Relaxed structures: Fm-3m InTe(100) on P63/mmc SrAgP(10-14)

4 cells of InTe(100) on 1 of SrAgP(10-14), with [011] along [1-210]; the film is strained by +0.3% and −1.2% in the plane and +0.5% along its normal. The learned potential PET-MAD placed the film on the substrate, for up to three pairs of terminations. DFT then relaxed up to 6 Å on each side of the interface, with the rest of the substrate held and the rest of the film rigid, and the same atoms of each slab alone.

The interface (26 Ag, 16 In, 26 P, 26 Sr and 16 Te atoms), relaxed in r2SCAN+rVV10:
110
Lattice="4.394 0 0 0 17.3138 0 0 0 50.4" pbc="T T F"
Ag 2.199 5.796 7.627
P 0 6.056 8.478
Sr 4.389 3.096 9.033
Sr 4.391 11.581 9.089
Ag 0.002 8.439 9.211
P 0.002 17.194 9.68
Ag 2.2 1.007 9.964
P 2.198 9.706 9.962
Sr 2.198 15.29 10.607
Sr 2.196 6.465 10.665
P 2.198 3.276 11.312
Ag 2.197 11.954 11.261
P 4.393 13.056 11.837
Ag 0.002 4.425 11.906
Sr 4.392 9.769 12.449
Sr 4.393 1.191 12.465
Ag 0.002 15.3 13.041
P 0 6.638 13.125
Ag 2.197 7.733 13.675
P 2.197 16.389 13.675
Sr 2.197 4.519 14.28
Sr 2.197 13.176 14.28
Ag 2.197 1.306 14.884
P 2.197 9.963 14.884
P 0 2.421 15.489
Ag 0 11.078 15.489
Sr 0 7.865 16.093
Sr 0 16.521 16.093
Ag 0 4.651 16.698
P 0 13.308 16.698
P 2.197 5.766 17.302
Ag 2.197 14.423 17.302
Sr 2.197 2.553 17.907
Sr 2.197 11.21 17.907
Ag 2.197 7.997 18.511
P 2.197 16.654 18.511
Ag 0 0.455 19.116
P 0 9.112 19.116
Sr 0 5.898 19.72
Sr 0 14.555 19.72
P 0 2.685 20.325
Ag 0 11.342 20.325
Ag 2.197 3.8 20.929
P 2.197 12.457 20.929
Sr 2.197 0.587 21.534
Sr 2.197 9.244 21.534
P 2.197 6.03 22.138
Ag 2.197 14.687 22.138
Ag 0 7.146 22.743
P 0 15.803 22.743
Sr 0 3.932 23.347
Sr 0 12.589 23.347
Ag 0 0.719 23.952
P 0 9.376 23.952
P 2.197 1.834 24.556
Ag 2.197 10.491 24.556
Sr 2.197 7.278 25.161
Sr 2.197 15.935 25.161
Ag 2.197 4.064 25.765
P 2.197 12.721 25.765
P 0 5.191 26.237
Ag 0 13.812 26.451
Sr 0 10.574 26.916
Sr 0 1.996 27.002
Ag 0 7.354 27.561
P 0 16 27.772
P 2.197 8.555 28.038
Ag 2.197 17.154 28.261
Sr 2.197 5.277 28.64
Sr 2.196 13.903 28.92
P 2.197 2.159 29.292
Ag 2.196 10.741 29.344
P 4.394 11.887 29.811
Ag 0 3.312 30.117
Sr 4.393 8.665 30.4
Sr 4.394 0.278 30.63
P 0 5.749 30.644
Ag 2.196 6.319 31.648
In 4.393 11.547 32.368
In 4.393 2.893 32.882
Te 2.196 9.372 32.949
Te 2.196 13.421 33.122
Te 2.196 0.276 33.231
In 4.393 6.915 33.6
In 0 15.54 33.632
Te 2.196 4.617 33.939
In 2.197 9.055 36.228
In 2.197 13.225 36.227
In 2.197 0.399 36.439
Te 4.393 15.443 36.55
Te 4.393 11.189 36.558
Te 4.393 2.513 36.703
In 2.197 4.675 36.77
Te 0 6.797 36.813
Te 2.198 0.297 39.795
Te 2.198 4.626 39.795
Te 2.198 8.954 39.795
Te 2.198 13.282 39.795
In 0.002 2.46 39.982
In 0.002 6.788 39.982
In 0.002 11.117 39.982
In 0.002 15.445 39.982
In 2.195 0.292 42.807
In 2.195 4.621 42.807
In 2.195 8.949 42.807
In 2.195 13.278 42.807
Te 4.392 2.459 43.103
Te 4.392 6.788 43.103
Te 4.392 11.116 43.103
Te 4.392 15.445 43.103

The strained slab of Fm-3m InTe(100) alone (16 In and 16 Te atoms), relaxed in r2SCAN+rVV10:
32
Lattice="4.394 0 0 0 17.3138 0 0 0 23.04" pbc="T T F"
Te 2.195 0.315 6.513
Te 2.195 4.643 6.513
Te 2.195 8.971 6.513
Te 2.195 13.3 6.513
In 4.392 2.479 6.85
In 4.392 6.807 6.85
In 4.392 11.136 6.85
In 4.392 15.464 6.85
In 2.189 0.315 9.598
In 2.189 4.644 9.598
In 2.189 8.972 9.598
In 2.189 13.3 9.598
Te 4.386 2.479 9.864
Te 4.386 6.808 9.864
Te 4.386 11.136 9.864
Te 4.386 15.465 9.864
Te 2.196 0.31 13.059
Te 2.196 4.639 13.059
Te 2.196 8.967 13.059
Te 2.196 13.296 13.059
In 0 2.473 13.246
In 0 6.801 13.246
In 0 11.13 13.246
In 0 15.458 13.246
In 2.193 0.305 16.072
In 2.193 4.634 16.072
In 2.193 8.962 16.072
In 2.193 13.291 16.072
Te 4.39 2.473 16.367
Te 4.39 6.801 16.367
Te 4.39 11.129 16.367
Te 4.39 15.458 16.367
